Relaxed structures: Pnma PtSi(100) on P-3m1 Pd3P2S8(0001)

2 cells of PtSi(100) on 1 of Pd3P2S8(0001), with [011] along [11-20]; the film is strained by +0.2% and −4.8% in the plane and +3.1% along its normal. The learned potential PET-MAD placed the film on the substrate, for up to three pairs of terminations. DFT then relaxed up to 6 Å on each side of the interface, with the rest of the substrate held and the rest of the film rigid, and the same atoms of each slab alone.

The interface (6 P, 9 Pd, 20 Pt, 24 S and 20 Si atoms), relaxed in r2SCAN+rVV10:
79
Lattice="6.8632 0 0 -3.4316 5.9437 0 0 0 51.2" pbc="T T F"
S 3.428 1.979 6.549
P 3.432 1.985 8.446
S 1.843 1.07 9.514
S 5.018 1.069 9.517
S 3.434 3.817 9.514
Pd 3.429 0 10.87
Pd -1.714 2.975 10.872
Pd 1.711 2.977 10.868
S 0.001 2.13 12.221
S -1.588 4.881 12.226
S 1.585 4.881 12.221
P 0 3.963 13.284
S 3.432 1.981 13.808
S 0 3.963 15.19
P 3.432 1.981 15.714
S 1.845 1.066 16.768
S 5.018 1.066 16.768
S 3.432 3.813 16.768
Pd 3.432 0 18.129
Pd -1.716 2.972 18.129
Pd 1.716 2.972 18.129
S 0 2.131 19.491
S -1.586 4.878 19.491
S 1.586 4.878 19.491
P 0 3.963 20.545
S 3.432 1.981 21.069
S 0 3.963 22.451
P 3.432 1.981 22.974
S 1.825 1.054 23.993
S 5.018 1.086 24.058
S 3.449 3.803 24.058
Pd 3.408 0.004 25.368
Pd 1.707 2.95 25.368
Pd -1.713 2.974 25.458
S 1.623 4.9 26.62
S 0.025 2.153 26.849
S -1.556 4.889 26.849
P 0.124 4.035 27.83
S 2.632 5.481 29.379
Si 0.883 4.474 30.039
Si 3.101 1.792 30.371
Pt 1.039 2.521 31.285
Pt -0.728 5.586 31.287
Pt 4.935 2.852 31.515
Pt 3.26 5.842 31.626
Si 4.615 0.664 32.337
Si 2.879 3.663 32.337
Si -0.435 3.715 33.165
Si 1.296 0.753 33.257
Pt 1.599 2.938 34.273
Pt -0.094 5.869 34.272
Pt 4.45 2.576 34.37
Pt 2.757 5.561 34.386
Si -0.361 1.8 35.28
Si -2.06 4.741 35.282
Si 3.057 1.758 36.143
Si 1.341 4.73 36.143
Pt 0.992 2.557 37.127
Pt -0.724 5.529 37.127
Pt 5.01 2.897 37.206
Pt 3.294 5.869 37.206
Si 4.663 0.721 38.186
Si 2.947 3.693 38.186
Si 1.202 0.702 39.073
Si -0.514 3.674 39.073
Pt 1.546 2.885 39.978
Pt -0.17 5.857 39.978
Pt 4.396 2.548 40.063
Pt 2.68 5.52 40.063
Si -0.412 1.751 41.153
Si -2.127 4.723 41.153
Si 3.072 1.774 41.971
Si 1.356 4.746 41.971
Pt 1.072 2.599 42.863
Pt -0.644 5.571 42.863
Pt 4.994 2.883 42.992
Pt 3.279 5.855 42.992
Si 4.665 0.713 43.878
Si 2.95 3.685 43.878

The strained slab of Pnma PtSi(100) alone (20 Pt and 20 Si atoms), relaxed in r2SCAN+rVV10:
40
Lattice="6.8632 0 0 -3.4316 5.9437 0 0 0 26.88" pbc="T T F"
Si 1.363 0.778 6.766
Si -0.363 3.743 6.774
Pt -0.691 1.567 7.645
Pt -2.414 4.551 7.644
Pt 3.217 1.847 7.836
Pt 1.494 4.814 7.834
Si 1.211 2.668 8.702
Si -0.506 5.642 8.701
Si 4.722 2.712 9.505
Si 3.008 5.685 9.501
Pt -0.089 1.912 10.607
Pt -1.805 4.885 10.607
Pt 2.76 1.577 10.702
Pt 1.043 4.548 10.7
Si 4.812 0.779 11.596
Si 3.095 3.753 11.596
Si 1.344 0.756 12.467
Si -0.372 3.728 12.467
Pt -0.721 1.555 13.451
Pt 3.298 1.895 13.53
Pt -2.437 4.527 13.451
Pt 1.582 4.866 13.53
Si 1.235 2.691 14.509
Si -0.481 5.662 14.509
Si 4.636 2.671 15.397
Si 2.921 5.643 15.397
Pt -0.166 1.882 16.302
Pt -1.882 4.854 16.302
Pt 2.684 1.546 16.387
Pt 0.968 4.518 16.387
Si 4.739 0.749 17.476
Si 3.023 3.721 17.476
Si 1.36 0.771 18.295
Si -0.356 3.743 18.295
Pt -0.64 1.597 19.187
Pt -2.356 4.569 19.187
Pt 3.282 1.881 19.316
Pt 1.566 4.853 19.316
Si 1.237 2.683 20.202
Si -0.479 5.655 20.202
